Relaxed structures from a DFT study of the reaction O-AlBr2* + H → O-AlBr* + HBr (ligand's removal by a hydrogen atom; following O-H* + AlBr3 → O-AlBr2* + HBr; the grafted Al is bonded to one O and one OH of the surface) on α-cristobalite SiO2(101) with 4.9 single silanols per nm²

They can include metastable forms, forms that only their symmetry keeps from distorting, and reference structures, such as a clean host or a free molecule. Many lattices were held, and may come from another functional. Learned potentials proposed many of the starting structures, and made any amorphous part.

A slab (1 Al, 1 Br, 15 H, 64 O and 32 Si atoms, net moment 1 μB), relaxed in r2SCAN+rVV10 with the first 40 atoms held:
113
Lattice="12.8567 0 0 -2.0524 12.6918 0 0 0 25" pbc="T T F"
H 7.08 2.814 6
H 3.353 5.987 6
H -0.375 9.16 6
H 8.755 12.333 6
H 1.73 0.184 6.474
H 10.859 3.357 6.474
H 7.132 6.53 6.474
H 3.405 9.703 6.474
O 5.86 1.102 7.332
O 2.133 4.275 7.332
O 11.262 7.448 7.332
O 7.535 10.621 7.332
Si 6.589 2.542 7.355
Si 2.862 5.715 7.355
Si -0.866 8.888 7.355
Si 8.264 12.061 7.355
Si 2.254 0.294 7.843
O 9.266 0.518 7.774
Si 11.383 3.467 7.843
O 5.539 3.691 7.774
Si 7.656 6.64 7.843
O 1.812 6.864 7.774
Si 3.929 9.813 7.843
O 10.942 10.037 7.774
O 0 2.816 7.898
O 9.129 5.989 7.898
O 5.402 9.162 7.898
O 1.675 12.335 7.898
Si 5.232 0.017 8.345
O 2.383 1.84 8.29
Si 1.505 3.19 8.345
O 11.512 5.013 8.29
Si 10.634 6.363 8.345
O 7.785 8.186 8.29
Si 6.907 9.536 8.345
O 4.058 11.358 8.29
O 7.806 2.577 8.414
O 4.078 5.75 8.414
O 0.351 8.923 8.414
O 9.48 12.096 8.414
Si 1.644 8.063 8.846
Si 9.107 1.72 8.857
O 10.409 2.674 8.867
Si 5.377 4.895 8.859
O 6.682 5.848 8.866
O 2.954 9.014 8.868
Si 10.785 11.238 8.856
O -0.775 12.2 8.862
O 5.227 0.659 9.83
O 1.525 3.851 9.81
O 10.643 7.008 9.823
O 6.971 10.153 9.832
O 1.392 7.453 10.317
O 8.917 1.156 10.367
O 5.18 4.366 10.375
O 10.629 10.662 10.356
O 0.06 2.181 11.208
Si 0.836 3.603 11.24
O 9.193 5.345 11.242
O 5.465 8.514 11.242
Si 4.549 0.42 11.276
Si 9.975 6.768 11.268
Si 6.301 9.901 11.268
O 1.721 11.696 11.255
O 5.279 11.13 11.547
O -0.196 4.8 11.565
O 8.957 7.975 11.61
O 3.569 1.64 11.655
Si 1.889 7.665 11.839
Si 9.397 1.37 11.904
Si 5.636 4.565 11.92
Si 11.091 10.893 11.897
O 3.363 7.019 12.008
O 10.87 0.779 12.161
O 7.11 3.962 12.154
O 2.047 9.228 12.186
O -0.305 10.278 12.196
O -1.658 12.467 12.244
O 9.465 2.93 12.302
Si 4.868 7.486 12.339
O 5.753 0.417 12.378
Si 12.427 1.152 12.372
O 1.997 3.642 12.359
Si 8.659 4.328 12.394
O 5.734 6.125 12.358
O 11.138 6.786 12.391
O 7.413 9.912 12.436
Si 1.261 10.631 12.409
Si -0.412 5.902 12.737
Si 5.029 12.263 12.657
O 8.349 0.538 12.843
Si 3.304 2.787 12.78
O 0.869 6.89 12.828
Si 8.779 9.087 12.787
O 10.001 10.142 12.82
O 4.59 3.768 12.859
O 4.977 8.327 13.744
O -0.18 1.859 13.818
O 8.871 5.035 13.846
O 1.674 11.237 13.83
O -0.756 5.156 14.141
H 5.075 10.498 14.088
O 4.655 11.381 14.056
H 0.728 1.811 14.16
O 2.873 2.158 14.205
H 9.776 5.037 14.191
O 8.645 8.388 14.235
H -0.412 4.263 14.272
H 8.535 7.431 14.266
H 4.682 7.908 14.559
H 3.51 1.658 14.748
Al 2.931 11.266 15.018
Br 5.045 0.623 16.109
